Relaxed structures: Fm-3m MgO(100) on F-43m TiCoSb(100)

4 cells of MgO(100) on 2 of TiCoSb(100), with [01-1] along [001]; the film is strained by −1.3% and −1.3% in the plane and +1.0% along its normal. The learned potential PET-MAD placed the film on the substrate, for up to three pairs of terminations. DFT then relaxed up to 6 Å on each side of the interface, with the rest of the substrate held and the rest of the film rigid, and the same atoms of each slab alone.

The interface (16 Co, 36 Mg, 36 O, 16 Sb and 16 Ti atoms), relaxed in r2SCAN+rVV10:
120
Lattice="4.1292 4.1292 0 -4.1292 4.1292 0 0 0 56" pbc="T T F"
Co 0.001 6.198 7.11
Sb -0.003 0.21 8.142
Sb -0.001 3.927 8.148
Ti -1.872 6.199 8.397
Ti 1.872 6.199 8.395
Co -2.065 4.131 9.737
Co 2.064 4.13 9.737
Ti 0.001 0 11.145
Ti 0.001 4.132 11.146
Sb 2.065 2.064 11.217
Sb 2.061 6.194 11.216
Co 0 2.065 12.639
Co 0 6.194 12.639
Sb 0 0 14.099
Ti -2.065 2.065 14.099
Ti 2.065 2.065 14.099
Sb 0 4.129 14.099
Co -2.065 4.129 15.559
Co 2.065 4.129 15.559
Ti 0 0 17.018
Sb -2.065 2.065 17.018
Sb 2.065 2.065 17.018
Ti 0 4.129 17.018
Co 0 2.065 18.478
Co 0 6.194 18.478
Sb 0 0 19.938
Ti -2.065 2.065 19.938
Ti 2.065 2.065 19.938
Sb 0 4.129 19.938
Co -2.065 4.129 21.398
Co 2.065 4.129 21.398
Ti 0 0 22.858
Sb -2.065 2.065 22.858
Sb 2.065 2.065 22.858
Ti 0 4.129 22.858
Co 0 2.065 24.318
Co 0 6.194 24.318
Sb 0 4.137 25.746
Sb 0 8.251 25.747
Ti -2.054 2.064 25.806
Ti 2.054 2.064 25.806
Co -2.063 4.13 27.211
Co 2.063 4.13 27.211
Ti -0.002 0.189 28.593
Ti -0.002 3.943 28.59
Sb -1.897 6.194 28.789
Sb 1.893 6.195 28.788
Co -0.003 2.056 29.987
O -0.009 2.049 31.945
Mg -2.04 6.178 32.019
Mg 2.022 6.178 32.018
O -2.074 4.114 32.106
O 2.055 4.114 32.106
Mg -0.009 4.155 32.119
O -0.009 6.178 32.115
Mg -0.009 8.202 32.117
Mg -0.009 2.049 34.224
O 2.042 2.049 34.195
Mg -2.074 4.114 34.189
O -0.009 4.1 34.201
Mg 2.055 4.114 34.189
O 4.12 4.127 34.201
Mg -0.009 6.178 34.2
O 2.068 6.179 34.195
O -0.01 2.049 36.321
O -2.074 4.114 36.316
Mg -0.01 4.114 36.317
O 2.055 4.114 36.316
Mg -2.074 6.178 36.312
O -0.01 6.178 36.31
Mg 2.055 6.178 36.312
Mg -0.01 8.243 36.317
Mg -0.01 2.049 38.43
Mg -2.075 4.114 38.43
O -0.01 4.114 38.43
Mg 2.055 4.114 38.43
O -2.075 6.178 38.43
Mg -0.01 6.178 38.43
O 2.055 6.178 38.43
O -0.01 8.243 38.43
O -0.01 2.049 40.543
O -2.075 4.114 40.543
Mg -0.01 4.114 40.543
O 2.055 4.114 40.543
Mg -2.075 6.178 40.543
O -0.01 6.178 40.543
Mg 2.055 6.178 40.543
Mg -0.01 8.243 40.543
Mg -0.01 2.049 42.656
Mg -2.075 4.114 42.656
O -0.01 4.114 42.656
Mg 2.055 4.114 42.656
O -2.075 6.178 42.656
Mg -0.01 6.178 42.656
O 2.055 6.178 42.656
O -0.01 8.243 42.656
O -0.011 2.048 44.753
O -2.076 4.112 44.753
Mg -0.011 4.112 44.772
O 2.054 4.112 44.753
Mg -2.075 6.177 44.772
O -0.011 6.177 44.753
Mg 2.054 6.177 44.772
Mg -0.011 8.241 44.772
Mg -0.011 2.047 46.881
Mg -2.076 4.111 46.881
O -0.012 4.112 46.861
Mg 2.053 4.111 46.881
O -2.076 6.176 46.861
Mg -0.011 6.176 46.881
O 2.053 6.176 46.861
O -0.012 8.241 46.861
O -0.011 2.046 48.998
O -2.076 4.111 48.998
Mg -0.011 4.11 48.985
O 2.054 4.111 48.998
Mg -2.076 6.175 48.985
O -0.011 6.175 48.998
Mg 2.054 6.175 48.985
Mg -0.011 8.239 48.985

The strained slab of Fm-3m MgO(100) alone (36 Mg and 36 O atoms), relaxed in r2SCAN+rVV10:
72
Lattice="4.1292 4.1292 0 -4.1292 4.1292 0 0 0 30.24" pbc="T T F"
O -0.012 2.05 6.63
O -2.076 4.115 6.63
O 2.053 4.115 6.63
O -0.012 6.179 6.63
Mg -0.012 4.115 6.669
Mg -2.076 6.179 6.669
Mg 2.053 6.179 6.669
Mg -0.012 8.244 6.669
Mg -0.011 2.05 8.767
Mg -2.076 4.115 8.767
O -0.011 4.115 8.774
Mg 2.053 4.115 8.767
O -2.076 6.179 8.774
Mg -0.011 6.179 8.767
O 2.053 6.179 8.774
O -0.011 8.244 8.774
O -0.012 2.05 10.889
O -2.076 4.115 10.889
Mg -0.012 4.115 10.889
O 2.053 4.115 10.889
Mg -2.076 6.18 10.889
O -0.012 6.18 10.889
Mg 2.053 6.18 10.889
Mg -0.012 8.244 10.889
Mg -0.011 2.051 13.007
Mg -2.076 4.115 13.007
O -0.011 4.115 13.007
Mg 2.053 4.115 13.007
O -2.076 6.18 13.007
Mg -0.011 6.18 13.007
O 2.053 6.18 13.007
O -0.011 8.244 13.007
O -0.011 2.051 15.12
O -2.076 4.115 15.12
Mg -0.011 4.115 15.12
O 2.053 4.115 15.12
Mg -2.076 6.18 15.12
O -0.011 6.18 15.12
Mg 2.053 6.18 15.12
Mg -0.011 8.244 15.12
Mg -0.011 2.051 17.233
Mg -2.076 4.115 17.233
O -0.011 4.115 17.233
Mg 2.053 4.115 17.233
O -2.076 6.18 17.233
Mg -0.011 6.18 17.233
O 2.053 6.18 17.233
O -0.011 8.244 17.233
O -0.013 2.049 19.33
O -2.077 4.114 19.33
Mg -0.012 4.114 19.349
O 2.052 4.114 19.33
Mg -2.077 6.178 19.349
O -0.013 6.178 19.33
Mg 2.052 6.178 19.349
Mg -0.012 8.243 19.349
O -0.013 4.113 21.438
O -2.078 6.178 21.438
O 2.051 6.178 21.438
O -0.013 8.242 21.438
Mg -0.013 2.048 21.457
Mg -2.077 4.113 21.457
Mg 2.052 4.113 21.457
Mg -0.013 6.177 21.457
O -0.012 2.048 23.575
O -2.077 4.112 23.575
Mg -0.013 4.112 23.561
O 2.052 4.112 23.575
Mg -2.077 6.176 23.561
O -0.012 6.177 23.575
Mg 2.052 6.176 23.561
Mg -0.013 8.241 23.561
